Relaxed structures from a DFT study of an O vacancy near the interface of amorphous SiO2 on amorphous InGaZnO4 (model 2)

They can include metastable forms and reference structures, such as a clean host or a free molecule. Learned potentials proposed many of the starting structures, and made any amorphous part.

A periodic cell (Ga20In20O149Si35Zn20, charge -2), relaxed in r2SCAN:
244
Lattice="11 0 0 0 11 0 0 0 26.7144" pbc="T T T"
In 8.424 5.83 0.129
In 0.019 9.007 0.051
O 3.49 9.023 0.136
Zn 9.03 1.104 0.226
O 7.015 1.44 0.151
O 7.244 3.966 0.511
Zn 10.712 3.483 0.622
O 6.731 6.981 0.75
O 6.835 9.567 0.944
O 9.78 10.499 0.991
Ga 2.571 10.502 1.109
Zn 2.654 7.534 1.25
O 9.731 7.725 1.221
Zn 6.076 0.342 1.411
O 3.963 6.221 1.681
O 9.516 2.361 1.757
Zn 2.342 2.53 1.753
O 1.44 9.154 1.804
O 4.249 10.998 1.819
O 1.008 4.033 2.012
O 1.628 0.823 2.144
O 9.071 5.288 2.1
In 8.525 9.169 2.268
Zn 10.563 0.71 2.448
Zn 10.696 6.514 2.37
In 7.88 3.4 2.561
In 5.722 6.65 2.592
O 3.604 3.323 2.886
O 1.487 6.808 2.926
O 6.568 1.843 3.189
In 2.856 5.218 3.197
O 7.484 7.604 3.465
Ga 4.524 10.21 3.492
O 8.927 10.783 3.532
O 6.729 5.019 3.63
Ga 1.606 8.56 3.645
O 3.509 8.705 3.708
In 0.066 3.615 3.836
O 6.338 10.155 3.75
Ga 8.482 5.933 3.856
Zn 4.808 2.349 3.994
O 0.151 1.619 4.229
Zn 1.899 0.803 4.275
Ga 7.347 0.619 4.433
O 9.106 4.031 4.394
O 4.436 6.234 4.428
O 10.069 6.701 4.412
O 3.838 0.605 4.495
O 0.896 9.996 4.62
O 1.585 4.621 5.074
Zn 6.878 8.642 5.122
Zn 10.077 0.086 5.151
Ga 5.726 5.114 5.331
Ga 3.708 7.689 5.468
O 1.786 7.77 5.547
O 8.612 1.338 5.628
O 4.58 3.591 5.571
O 5.013 9.003 5.96
Ga 2.784 3.587 6.141
In 0.258 6.31 6.122
O 6.641 6.72 6.133
O 8.295 9.562 6.096
O 6.164 0.96 6.212
O 2.355 1.773 6.304
In 9.023 3.236 6.419
O 7.025 4.213 6.431
In 4.281 0.078 6.525
Ga 1.08 9.47 6.474
O 10.972 10.968 6.942
O 9.537 5.297 7.146
O 3.972 6.666 7.055
Zn 7.843 0.384 7.283
Zn 6.135 2.673 7.292
Ga 7.718 5.787 7.346
O 2.675 9.88 7.281
Ga 0.884 1.476 7.444
O 10.882 3.013 7.423
Zn 5.555 7.754 7.504
O 10.87 8.309 7.46
Ga 9.051 8.832 7.57
O 2.844 4.092 7.9
O 8.042 2.261 8.145
O 1.075 6.083 8.216
Ga 2.978 5.924 8.386
O 8.203 7.405 8.37
O 4.41 0.633 8.6
Zn 10.94 4.527 8.648
O 8.385 10.135 8.775
Zn 3.344 2.49 8.889
O 5.426 3.051 9.05
O 1.645 1.449 9.132
O 7.19 5.245 9.101
O 5.418 8.759 9.066
Ga 0.676 7.812 9.241
In 3.528 9.722 9.193
O 2.587 7.743 9.578
Ga 8.594 2.722 9.824
Ga 8.715 6.189 9.832
O 4.164 5.735 9.851
Ga 5.66 4.636 9.964
Zn 9.877 10.592 9.969
O 0.534 9.58 10.052
O 9.95 1.522 10.199
O 9.494 4.402 10.193
O 10.344 7.073 10.271
In 7.064 8.989 10.278
In 5.264 1.331 10.466
Ga 0.675 2.023 10.562
O 3.677 2.652 10.875
O 1.02 3.82 10.96
Ga 3.688 7.102 11.139
O 3.516 10.63 11.085
O 7.386 2.2 11.159
O 7.89 7.158 11.185
O 6.135 10.631 11.37
O 8.789 9.792 11.506
Ga 2.744 3.929 11.699
O 5.937 4.745 11.806
In 1.584 10.155 11.769
O 5.287 7.86 11.896
Zn 10.57 4.733 11.976
O 0.875 1.129 12.157
In 9.684 8.003 12.228
O 2.972 5.712 12.265
O 2.709 8.303 12.303
In 7.731 0.446 12.42
Zn 6.977 3.42 12.749
In 6.697 6.455 12.774
In 4.445 9.67 12.76
O 10.753 6.354 12.934
Zn 1.468 7.08 13.176
O 0.323 9.1 13.361
O 6.27 1.828 13.544
O 2.643 3.432 13.485
O 8.067 4.793 13.707
O 10.39 3.616 13.831
O 8.12 7.734 13.778
O 2.466 10.543 13.831
O 8.996 0.705 13.949
In 0.953 2.166 13.926
In 3.53 5.114 14.258
O 5.6 10.461 14.269
O 5.348 6.226 14.471
Si 1.178 9.892 14.525
Si 5.661 0.983 14.791
Si 9.182 4.214 14.784
O 0.202 0.08 15.092
O 2.218 6.529 15.084
O 4.21 1.574 15.242
Si 9.565 10.973 15.234
Si 8.226 8.1 15.341
O 9.032 9.477 15.468
O 8.364 3.033 15.563
O 4.112 8.236 15.675
O 1.663 2.476 15.783
Si 5.374 7.224 15.775
O 1.524 8.951 15.796
O 6.704 8.093 15.927
O 6.625 1.141 16.11
Si 3.201 2.428 16.14
Si 2.589 7.779 16.056
O 3.889 4.006 16.187
O 9.028 7.075 16.278
O 9.214 0.769 16.596
Si 8.007 1.835 16.578
Si 9.408 5.623 16.867
O 5.143 6.209 17.024
Si 4.652 4.741 17.466
O 2.612 7.462 17.629
O 3.224 1.93 17.672
O 8.196 5.041 17.816
O 5.886 3.85 17.928
O 10.549 5.985 18.016
O 7.96 2.4 18.095
O 0.792 0.721 18.367
Si 7.39 3.839 18.531
O 3.618 4.834 18.68
Si 2.05 1.724 18.753
O 1.404 3.128 19.227
Si 2.541 7.866 19.186
O 9.887 9.723 19.188
O 2.968 9.401 19.449
Si 10.875 10.999 19.51
Si 10.803 6.449 19.561
O 1.054 7.471 19.65
O 2.907 1.034 19.948
O 7.389 3.963 20.139
O 3.558 7.008 20.091
Si 3.755 5.419 20.191
O 9.94 1.085 20.287
O 9.629 7.347 20.273
O 0.097 5.087 20.42
Si 9.278 8.919 20.513
Si 2.562 10.564 20.513
Si 1.224 3.931 20.623
O 0.963 10.472 20.607
O 5.214 5.225 20.782
O 7.689 8.993 20.901
O 2.611 4.671 21.043
Si 6.488 4.464 21.395
Si 9.395 0.526 21.72
O 0.933 2.806 21.744
O 9.815 9.909 21.747
O 7.77 0.491 21.776
O 3.209 10.453 21.957
O 5.908 3.213 22.234
Si 7.247 9.974 22.158
O 7.306 5.493 22.299
O 5.657 9.829 22.28
O 10.022 1.436 22.892
Si 4.42 10.574 23.003
Si 0.429 2.213 23.158
O 4.919 1.067 23.348
O 9.617 5.022 23.394
O 8.797 7.432 23.356
Si 8.257 5.907 23.545
Si 5.344 2.598 23.605
O 7.875 9.765 23.644
O 1.368 1.187 24.003
O 3.982 3.327 24.156
O 0.416 3.447 24.176
O 0.97 5.96 24.266
O 3.882 9.886 24.344
Si 8.874 8.7 24.372
Si 10.775 4.879 24.494
O 6.498 2.799 24.733
O 3.25 7.327 24.791
O 10.329 9.17 24.81
O 7.579 5.679 24.957
Si 2.086 6.349 25.38
Si 4.006 8.653 25.38
O 5.595 8.376 25.476
Si 1.217 1.244 25.642
Si 3.489 3.489 25.696
O 8.147 8.284 25.778
O 2.793 4.934 25.881
O 10.236 4.886 26.038
O 10.794 1.805 26.171
O 2.392 2.344 26.203
O 1.56 10.791 26.249
Si 6.403 2.888 26.364
O 4.789 3.146 26.634
O 1.321 7.122 26.569
Si 6.748 8.349 26.584

A periodic cell (Ga20In20O149Si35Zn20, charge +2), relaxed in r2SCAN:
244
Lattice="11 0 0 0 11 0 0 0 26.7144" pbc="T T T"
In 10.975 9.014 0.017
O 3.495 9.022 0.123
O 6.979 1.456 0.16
In 8.453 5.815 0.156
Zn 9.004 1.131 0.252
Zn 10.724 3.471 0.629
O 7.241 3.969 0.557
O 6.751 6.938 0.753
O 6.77 9.492 0.891
Zn 5.873 0.182 0.976
O 9.732 10.502 0.984
Ga 2.526 10.482 1.1
Zn 2.638 7.535 1.224
O 9.691 7.738 1.207
O 3.956 6.239 1.699
O 4.206 0.022 1.784
O 9.526 2.378 1.805
Zn 2.345 2.523 1.753
O 1.414 9.142 1.804
O 1.015 4.05 2.018
O 1.603 0.817 2.149
O 9.094 5.305 2.135
In 8.472 9.197 2.233
Zn 10.555 0.694 2.444
Zn 10.699 6.565 2.35
In 7.886 3.434 2.589
In 5.722 6.664 2.586
O 1.476 6.819 2.946
O 3.51 3.312 3
In 2.835 5.238 3.195
O 6.589 1.993 3.347
O 7.465 7.643 3.464
Ga 4.543 10.255 3.459
O 8.937 10.773 3.535
Ga 1.615 8.581 3.636
O 6.745 5.074 3.658
O 3.514 8.751 3.72
In 0.047 3.603 3.794
O 6.343 10.181 3.763
Ga 8.486 5.982 3.856
Zn 4.817 2.391 4.033
Zn 1.904 0.81 4.238
O 0.16 1.633 4.258
Ga 7.365 0.65 4.38
O 9.138 4.074 4.418
O 4.425 6.26 4.443
O 10.053 6.764 4.424
O 3.836 0.627 4.476
O 0.9 10.005 4.62
Zn 10.08 0.113 5.144
O 1.524 4.641 5.086
Zn 6.86 8.687 5.116
Ga 5.727 5.155 5.338
Ga 3.699 7.718 5.471
O 8.595 1.338 5.618
O 4.569 3.645 5.617
O 1.775 7.775 5.556
O 5.001 9.023 5.979
Ga 2.756 3.61 6.119
In 0.238 6.341 6.101
O 6.639 6.755 6.154
O 8.235 9.592 6.164
O 6.123 0.984 6.252
O 2.369 1.791 6.315
In 8.994 3.243 6.392
O 7.032 4.254 6.439
In 4.252 0.09 6.498
Ga 1.066 9.481 6.463
O 10.955 10.971 6.937
O 9.537 5.34 7.124
O 3.947 6.713 7.091
Zn 6.095 2.71 7.236
Zn 7.805 0.388 7.255
O 2.661 9.88 7.277
Ga 0.861 1.493 7.404
O 10.846 3.021 7.39
Ga 7.72 5.819 7.353
O 10.844 8.32 7.45
Zn 5.557 7.78 7.496
Ga 9.04 8.855 7.598
O 2.76 4.113 7.883
O 8.035 2.259 8.109
O 1.05 6.124 8.226
Ga 2.941 5.918 8.371
O 8.198 7.429 8.418
O 4.364 0.613 8.59
Zn 10.915 4.54 8.593
O 8.38 10.146 8.838
Zn 3.282 2.509 8.858
O 5.357 3.105 8.973
O 1.588 1.474 9.101
O 7.139 5.305 9.117
O 5.419 8.742 9.084
Ga 0.622 7.81 9.228
In 3.534 9.699 9.166
O 2.535 7.799 9.664
Ga 8.587 2.725 9.771
Ga 5.589 4.677 9.897
O 4.048 5.717 9.898
Ga 8.698 6.189 9.859
O 0.476 9.574 10.006
Zn 9.864 10.617 10.015
O 9.488 4.404 10.081
In 7.082 9.01 10.249
O 9.889 1.538 10.347
O 10.299 7.106 10.3
In 5.245 1.308 10.361
Ga 0.669 2.006 10.575
O 3.684 2.641 10.827
O 7.238 2.095 10.949
O 1.031 3.787 11.008
O 3.503 10.575 11.086
Ga 3.589 7.123 11.18
O 7.875 7.189 11.248
O 6.111 10.611 11.367
O 8.783 9.8 11.635
Ga 2.777 3.943 11.667
In 1.57 10.023 11.703
O 5.898 4.847 11.78
O 5.21 7.915 11.876
Zn 10.496 4.566 12.046
O 0.971 0.987 12.057
In 7.733 0.491 12.332
O 2.935 5.712 12.326
In 9.683 7.924 12.289
O 2.688 8.305 12.445
Zn 6.784 3.359 12.468
In 6.561 6.591 12.742
In 4.471 9.735 12.767
O 8.653 3.678 12.863
O 10.75 6.252 12.922
Zn 1.454 6.964 13.237
O 0.282 9.084 13.323
O 3.024 3.327 13.411
O 6.358 1.809 13.507
In 1.59 1.815 13.841
O 10.916 3.115 13.783
O 2.38 10.641 13.908
O 9.08 1.11 13.972
Si 9.376 2.857 14.037
O 8.204 7.424 13.998
In 3.549 5.072 14.306
O 5.67 10.496 14.298
O 5.356 6.26 14.485
Si 1.112 9.838 14.516
Si 5.767 1.028 14.815
O 0.134 10.997 15.117
Si 9.541 0.093 15.241
O 2.234 6.447 15.168
O 8.772 9.682 15.154
O 4.33 1.567 15.323
Si 8.165 8.196 15.416
O 8.683 3.174 15.478
O 4.043 8.255 15.686
O 1.444 8.858 15.747
O 1.854 2.426 15.751
Si 5.326 7.278 15.783
O 6.633 8.186 15.928
O 6.766 1.385 16.078
Si 2.544 7.743 16.103
Si 3.346 2.451 16.232
O 4.02 4.03 16.218
O 9.221 0.857 16.613
Si 8.149 2.079 16.566
O 8.975 7.562 16.728
O 5.135 6.292 17.049
Si 4.703 4.811 17.512
O 2.528 7.545 17.704
O 3.334 2.061 17.786
O 8.202 2.798 18.003
O 5.995 4.001 17.974
Si 9.202 6.623 17.991
O 10.718 6.093 18.139
O 8.104 5.509 18.243
O 0.854 0.884 18.34
Si 7.449 4.052 18.666
O 3.649 4.888 18.704
Si 2.106 1.86 18.812
O 9.908 9.871 19.018
O 1.441 3.257 19.295
Si 2.62 7.987 19.257
Si 10.923 0.128 19.44
O 3.067 9.51 19.485
Si 0.038 6.524 19.686
O 9.517 7.427 19.712
O 1.126 7.663 19.872
O 2.91 1.148 20.026
O 3.622 7.068 20.1
O 9.957 1.157 20.246
Si 3.82 5.477 20.215
O 7.433 3.909 20.258
Si 9.22 9.081 20.291
O 0.978 10.526 20.521
Si 2.581 10.659 20.543
O 0.196 5.212 20.588
Si 1.314 3.991 20.732
O 5.3 5.273 20.735
O 7.659 9.049 20.725
O 2.7 4.742 21.11
Si 6.485 4.468 21.465
O 9.817 9.902 21.581
O 7.796 0.501 21.706
Si 9.418 0.549 21.663
O 0.986 2.847 21.805
O 3.166 10.52 22.007
Si 7.227 9.995 22.059
O 5.637 9.88 22.182
O 5.827 3.249 22.274
O 7.287 5.513 22.351
O 10.072 1.392 22.86
Si 4.428 10.591 23.003
Si 0.451 2.199 23.189
O 8.858 7.392 23.335
O 4.951 1.063 23.399
O 9.585 4.955 23.421
O 7.878 9.708 23.511
Si 8.265 5.894 23.583
Si 5.304 2.611 23.652
O 1.381 1.177 24.041
O 3.925 3.301 24.203
O 0.397 3.412 24.227
O 0.926 5.939 24.269
Si 8.872 8.691 24.317
O 3.935 9.86 24.336
Si 10.75 4.845 24.517
O 6.461 2.858 24.77
O 3.184 7.32 24.776
O 10.305 9.209 24.774
O 7.591 5.706 25
Si 2.035 6.341 25.383
Si 3.985 8.615 25.36
O 5.558 8.254 25.45
Si 1.196 1.236 25.673
Si 3.45 3.495 25.739
O 8.125 8.304 25.72
O 2.742 4.935 25.917
O 10.233 4.87 26.068
O 10.774 1.793 26.208
O 2.367 2.333 26.27
O 1.521 10.769 26.258
Si 6.371 2.926 26.398
Si 6.731 8.263 26.527
O 1.277 7.129 26.575
O 4.756 3.171 26.686

A periodic cell (Ga20In20O149Si35Zn20, charge +2), relaxed in r2SCAN:
244
Lattice="11 0 0 0 11 0 0 0 26.7144" pbc="T T T"
O 4.717 3.191 -0.001
In 8.319 5.773 0.025
In 10.983 9.04 0.062
Zn 8.986 1.181 0.25
O 6.939 1.447 0.204
O 3.524 9.073 0.204
O 7.208 3.948 0.52
Zn 10.695 3.552 0.596
O 6.622 6.88 0.71
O 6.785 9.478 0.892
Zn 5.842 0.137 0.984
O 9.727 10.563 0.959
Ga 2.513 10.53 1.157
Zn 2.639 7.579 1.272
O 9.734 7.843 1.303
Zn 2.35 2.545 1.742
O 3.909 6.223 1.693
O 4.187 0.098 1.843
O 9.533 2.443 1.815
O 1.424 9.185 1.863
O 1.011 4.087 1.996
O 9.02 5.36 2.046
O 1.583 0.861 2.217
In 8.485 9.24 2.228
Zn 10.683 6.565 2.332
Zn 10.543 0.729 2.439
In 7.844 3.471 2.553
In 5.673 6.657 2.576
O 1.456 6.832 2.969
O 3.441 3.295 3.086
In 2.788 5.238 3.183
O 6.564 2.061 3.411
O 7.416 7.668 3.393
Ga 4.519 10.313 3.51
O 8.915 10.86 3.47
O 6.714 5.089 3.644
In 0.008 3.561 3.717
Ga 1.612 8.586 3.671
Ga 8.448 6.031 3.78
O 3.521 8.784 3.751
O 6.324 10.236 3.78
Zn 4.783 2.4 4.107
Ga 7.384 0.687 4.345
Zn 1.873 0.857 4.311
O 0.098 1.63 4.328
O 9.11 4.08 4.328
O 4.393 6.253 4.414
O 10.02 6.777 4.381
O 3.815 0.635 4.6
O 0.871 10.009 4.669
O 1.433 4.627 5.121
Zn 6.878 8.681 5.056
Zn 10.03 10.992 5.15
Ga 5.682 5.16 5.335
Ga 3.731 7.716 5.462
O 1.81 7.759 5.55
O 8.609 1.326 5.633
O 4.495 3.67 5.676
O 8.42 9.529 5.897
O 5.063 8.995 5.993
Ga 2.699 3.641 6.134
In 0.216 6.319 6.053
O 6.658 6.753 6.077
O 6.138 0.998 6.34
O 2.204 1.861 6.307
In 8.936 3.283 6.278
O 6.96 4.217 6.412
Ga 1.114 9.46 6.475
In 4.345 0.001 6.586
O 9.525 5.272 6.955
O 4.066 6.635 7.031
O 10.934 10.925 7.033
Ga 7.751 5.806 7.243
Zn 7.818 0.434 7.259
O 2.713 9.818 7.281
Ga 0.812 1.464 7.441
Zn 6.103 2.702 7.376
O 10.903 8.291 7.409
Ga 9.094 8.809 7.392
Zn 5.632 7.759 7.51
O 10.658 2.931 7.822
O 2.663 4.07 7.968
O 8.017 2.316 8.089
O 1.159 6.153 8.126
O 8.265 7.424 8.261
Ga 3.055 5.984 8.367
O 8.507 10.16 8.573
O 4.334 0.562 8.69
Zn 0.68 4.373 8.716
Zn 3.386 2.389 8.831
O 7.202 5.308 8.998
O 1.599 1.366 9.099
O 5.486 8.744 9.097
Ga 9.248 2.875 9.244
O 5.389 2.97 9.151
Ga 0.744 7.784 9.174
In 3.535 9.654 9.224
Zn 10.184 10.538 9.522
O 2.676 7.676 9.595
Ga 8.765 6.229 9.727
Ga 5.717 4.628 9.836
O 4.153 5.644 9.842
O 0.849 9.601 9.876
O 9.559 4.492 10.087
In 7.241 9.137 10.112
O 10.403 7.101 10.199
O 9.911 1.463 10.267
Ga 0.759 1.947 10.582
O 1.086 3.812 10.707
In 5.01 1.138 10.787
O 3.413 2.456 10.829
O 6.738 0.044 10.962
O 7.897 7.214 11.077
O 9.168 9.701 11.13
Ga 3.726 7.029 11.162
O 3.7 10.44 11.232
Ga 2.785 3.926 11.614
O 5.894 4.724 11.665
Zn 10.663 4.795 11.743
In 1.629 10.064 11.776
In 8.523 0.509 11.951
O 5.255 7.786 11.997
O 0.791 0.996 12.126
O 2.966 5.662 12.244
In 9.71 7.962 12.157
O 2.67 8.217 12.345
O 8.25 2.41 12.64
Zn 6.513 3.323 12.736
In 6.751 6.372 12.666
O 10.768 6.313 12.833
O 5.38 1.842 13.03
In 4.311 9.393 13.067
O 10.502 3.502 13.324
Zn 1.424 7.036 13.264
O 0.317 9.018 13.33
O 2.614 3.394 13.388
O 7.924 4.692 13.579
Si 8.932 3.433 13.741
O 8.202 7.591 13.718
O 2.341 10.567 13.835
O 8.66 10.744 13.82
In 1.022 2.083 13.861
In 3.47 5.043 14.257
O 5.482 10.498 14.25
O 5.343 6.077 14.391
Si 5.372 1.079 14.481
Si 1.072 9.856 14.532
O 2.22 6.497 15.118
O 10.991 10.954 15.079
Si 9.378 10.559 15.203
O 4.008 1.482 15.285
O 8.878 2.882 15.283
Si 8.311 7.786 15.294
O 6.561 1.68 15.445
O 4.173 8.149 15.552
O 1.523 2.486 15.741
Si 5.396 7.062 15.696
O 9.243 9.014 15.728
O 1.561 8.928 15.758
O 6.8 7.816 15.898
O 9.026 6.498 16.089
Si 2.635 7.773 16.055
Si 7.986 1.859 16.186
Si 3.047 2.395 16.167
O 3.775 3.957 16.166
O 8.766 0.469 16.379
O 5.098 6.108 16.963
Si 4.55 4.671 17.449
Si 9.154 5.936 17.534
O 2.681 7.564 17.642
O 3.05 1.983 17.711
O 7.915 2.415 17.715
O 5.765 3.747 17.904
O 8.067 4.983 18.083
O 10.335 6.367 18.44
O 0.645 0.844 18.476
Si 7.237 3.609 18.524
O 3.543 4.861 18.664
Si 1.93 1.811 18.855
Si 2.668 7.954 19.217
O 1.346 3.243 19.336
O 9.798 9.803 19.38
O 3.034 9.496 19.485
Si 10.796 0.084 19.648
O 1.203 7.566 19.775
O 2.82 1.116 20.018
Si 10.915 6.66 19.988
O 3.71 7.054 20.046
O 7.275 3.553 20.124
Si 3.828 5.454 20.16
O 9.889 1.181 20.449
O 0.189 5.215 20.639
O 5.331 5.179 20.603
O 0.937 10.478 20.636
Si 2.534 10.621 20.557
O 9.8 7.538 20.737
Si 1.303 4.02 20.757
Si 9.292 9.08 20.787
O 2.717 4.75 21.091
O 7.698 9.1 21.096
Si 6.48 4.326 21.343
Si 9.353 0.681 21.91
O 1.015 2.891 21.865
O 7.733 0.592 22.021
O 9.826 10.087 21.98
O 3.156 10.476 22.005
O 7.428 5.336 22.138
O 5.756 3.248 22.281
Si 7.203 10.06 22.346
O 5.615 9.905 22.411
O 9.999 1.642 23.026
Si 4.334 10.62 23.076
Si 0.459 2.317 23.264
O 8.69 7.391 23.344
O 4.77 1.124 23.43
O 9.659 5.024 23.384
Si 8.239 5.826 23.465
Si 5.221 2.64 23.66
O 7.819 9.745 23.816
O 1.353 1.229 24.082
O 3.887 3.398 24.232
O 0.509 3.538 24.301
O 0.936 6.064 24.305
Si 8.827 8.61 24.408
O 3.796 9.936 24.423
Si 10.78 4.949 24.52
O 6.393 2.793 24.777
O 7.503 5.538 24.842
O 10.285 9.066 24.84
O 3.215 7.357 24.866
Si 2.038 6.401 25.441
O 5.562 8.385 25.439
Si 3.971 8.686 25.418
Si 1.175 1.275 25.708
Si 3.414 3.546 25.769
O 8.128 8.08 25.809
O 2.698 4.975 25.977
O 10.195 4.962 26.052
O 10.753 1.856 26.219
O 2.35 2.366 26.312
O 1.498 10.815 26.317
Si 6.316 2.894 26.395
Si 6.696 8.241 26.547
O 1.279 7.18 26.637

A periodic cell (Ga20In20O149Si35Zn20, charge +1, net moment 1 μB), relaxed in r2SCAN:
244
Lattice="11 0 0 0 11 0 0 0 26.7144" pbc="T T T"
In 8.311 5.76 0.007
In 10.988 9.053 0.07
Zn 8.992 1.189 0.242
O 6.94 1.444 0.207
O 3.534 9.086 0.21
O 7.209 3.942 0.518
Zn 10.699 3.56 0.591
O 6.627 6.878 0.713
O 6.793 9.476 0.898
Zn 5.847 0.132 0.987
O 9.733 10.578 0.966
Ga 2.52 10.546 1.155
Zn 2.647 7.59 1.271
O 9.752 7.871 1.328
Zn 2.356 2.56 1.728
O 3.915 6.233 1.693
O 9.534 2.453 1.806
O 4.194 0.107 1.85
O 1.433 9.2 1.861
O 1.014 4.099 1.992
O 9.02 5.37 2.035
O 1.593 0.876 2.215
In 8.491 9.255 2.241
Zn 10.69 6.566 2.326
Zn 10.546 0.746 2.439
In 7.847 3.472 2.553
In 5.678 6.667 2.577
O 1.464 6.843 2.963
O 3.447 3.305 3.074
In 2.794 5.247 3.184
O 6.566 2.069 3.424
O 7.421 7.674 3.398
Ga 4.522 10.321 3.518
O 8.911 10.878 3.478
O 6.718 5.095 3.637
In 0.017 3.576 3.719
Ga 1.615 8.596 3.667
O 3.525 8.791 3.75
Ga 8.455 6.035 3.772
O 6.327 10.241 3.782
Zn 4.779 2.406 4.106
Zn 1.878 0.871 4.316
O 0.099 1.641 4.314
O 9.114 4.082 4.321
Ga 7.377 0.695 4.37
O 4.398 6.261 4.412
O 10.03 6.774 4.374
O 3.82 0.641 4.612
O 0.878 10.02 4.665
O 1.442 4.639 5.117
Zn 6.88 8.685 5.063
Zn 10.034 0.003 5.15
Ga 5.688 5.165 5.33
Ga 3.731 7.723 5.463
O 1.81 7.769 5.544
O 8.617 1.333 5.645
O 4.496 3.681 5.671
O 8.426 9.531 5.895
O 5.066 9 5.994
Ga 2.701 3.654 6.147
In 0.22 6.331 6.058
O 6.652 6.753 6.08
O 6.15 0.995 6.331
O 2.2 1.875 6.297
In 8.95 3.289 6.28
O 6.973 4.221 6.393
Ga 1.117 9.472 6.474
In 4.354 0.003 6.605
O 9.53 5.28 6.939
O 4.052 6.643 7.027
O 10.944 10.938 7.019
Ga 7.757 5.809 7.24
Zn 7.828 0.448 7.28
O 2.716 9.821 7.284
Ga 0.821 1.472 7.449
Zn 6.106 2.714 7.357
O 10.905 8.302 7.404
Ga 9.094 8.816 7.396
Zn 5.625 7.755 7.514
O 10.659 2.934 7.815
O 2.654 4.083 7.974
O 8.015 2.325 8.094
O 1.148 6.16 8.127
O 8.263 7.426 8.252
Ga 3.048 5.996 8.375
O 8.505 10.16 8.58
O 4.343 0.556 8.708
Zn 0.663 4.384 8.739
Zn 3.408 2.403 8.848
O 7.226 5.295 8.99
O 1.62 1.383 9.098
O 5.364 3.01 9.098
O 5.481 8.746 9.094
Ga 9.255 2.87 9.248
Ga 0.74 7.793 9.182
In 3.528 9.653 9.24
O 2.663 7.677 9.599
Zn 10.169 10.525 9.559
Ga 8.768 6.237 9.729
Ga 5.722 4.64 9.826
O 4.178 5.682 9.825
O 0.851 9.614 9.877
O 9.599 4.5 10.055
In 7.227 9.123 10.13
O 10.386 7.131 10.195
O 9.923 1.457 10.259
Ga 0.765 1.93 10.588
O 1.096 3.794 10.712
O 3.443 2.461 10.841
In 4.986 1.098 10.853
O 6.731 0.036 10.953
O 7.881 7.206 11.074
O 9.154 9.694 11.145
Ga 3.729 7.016 11.178
O 3.687 10.41 11.256
O 5.915 4.731 11.647
Ga 2.774 3.899 11.65
Zn 10.665 4.769 11.746
In 1.617 10.041 11.797
In 8.499 0.494 11.972
O 5.25 7.786 12.01
O 0.806 0.989 12.135
In 9.682 7.951 12.195
O 2.988 5.633 12.252
O 2.653 8.186 12.351
O 8.245 2.418 12.572
Zn 6.5 3.33 12.741
In 6.751 6.37 12.694
O 10.772 6.298 12.805
O 5.375 1.844 13.036
In 4.277 9.344 13.134
O 10.487 3.481 13.303
Zn 1.41 7.014 13.292
O 0.302 9.002 13.33
O 2.578 3.379 13.415
O 7.9 4.652 13.587
Si 8.917 3.399 13.726
O 8.199 7.57 13.727
O 8.636 10.746 13.834
In 0.98 2.066 13.896
O 2.326 10.531 13.85
O 5.478 10.498 14.23
In 3.461 5.02 14.287
O 5.331 6.054 14.384
Si 5.365 1.072 14.49
Si 1.044 9.836 14.547
O 2.21 6.483 15.121
O 10.964 10.94 15.076
O 8.887 2.779 15.23
Si 9.345 10.521 15.22
O 3.994 1.465 15.282
Si 8.347 7.69 15.337
O 6.549 1.669 15.45
O 4.161 8.142 15.502
Si 5.399 7.054 15.685
O 9.248 8.977 15.706
O 1.517 2.447 15.766
O 1.543 8.905 15.762
O 6.796 7.8 15.865
O 9.05 6.424 16.036
Si 2.632 7.762 16.056
Si 7.979 1.832 16.199
Si 3.045 2.374 16.185
O 3.765 3.935 16.179
O 8.728 0.423 16.399
O 5.033 6.117 16.941
Si 9.47 5.534 17.329
Si 4.558 4.667 17.455
O 2.706 7.579 17.637
O 3.059 1.952 17.725
O 7.913 2.423 17.701
O 5.79 3.767 17.883
O 8.095 5.03 18.054
O 10.276 6.455 18.393
O 0.651 0.837 18.492
Si 7.296 3.693 18.477
O 3.55 4.847 18.672
Si 1.934 1.806 18.869
Si 2.645 7.952 19.219
O 1.354 3.239 19.332
O 9.79 9.822 19.393
O 3.019 9.496 19.491
Si 10.793 0.089 19.664
O 1.187 7.569 19.759
Si 10.858 6.671 19.886
O 2.819 1.114 20.041
O 3.698 7.057 20.043
O 7.271 3.576 20.091
Si 3.815 5.458 20.163
O 9.893 1.193 20.466
O 0.16 5.231 20.584
O 5.307 5.186 20.637
Si 2.526 10.615 20.567
Si 1.269 4.053 20.731
O 0.93 10.489 20.663
O 9.82 7.551 20.762
Si 9.293 9.073 20.787
O 2.689 4.766 21.088
O 7.696 9.104 21.11
Si 6.492 4.333 21.311
Si 9.352 0.684 21.92
O 0.982 2.929 21.856
O 7.731 0.6 22.046
O 9.813 10.091 21.993
O 3.155 10.459 22.015
O 7.43 5.342 22.13
O 5.793 3.246 22.272
O 5.623 9.912 22.43
Si 7.212 10.063 22.355
O 9.997 1.645 23.042
Si 4.337 10.629 23.076
Si 0.453 2.336 23.252
O 4.756 1.14 23.419
O 9.658 5.02 23.388
O 8.698 7.388 23.358
Si 8.238 5.824 23.451
Si 5.236 2.65 23.64
O 7.817 9.742 23.835
O 1.357 1.248 24.069
O 3.909 3.42 24.223
O 0.515 3.546 24.309
O 0.937 6.075 24.309
Si 8.834 8.611 24.412
O 3.811 9.957 24.438
Si 10.783 4.956 24.516
O 6.399 2.78 24.775
O 7.496 5.533 24.83
O 3.215 7.376 24.868
O 10.289 9.073 24.852
Si 2.042 6.413 25.439
O 5.568 8.385 25.449
Si 3.979 8.7 25.421
Si 1.182 1.29 25.694
Si 3.425 3.558 25.754
O 8.14 8.073 25.819
O 2.711 4.988 25.971
O 10.199 4.972 26.052
O 10.761 1.863 26.219
O 2.357 2.381 26.3
O 1.509 10.832 26.311
Si 6.317 2.889 26.389
O 1.285 7.187 26.64
Si 6.707 8.24 26.552
O 4.721 3.196 26.709
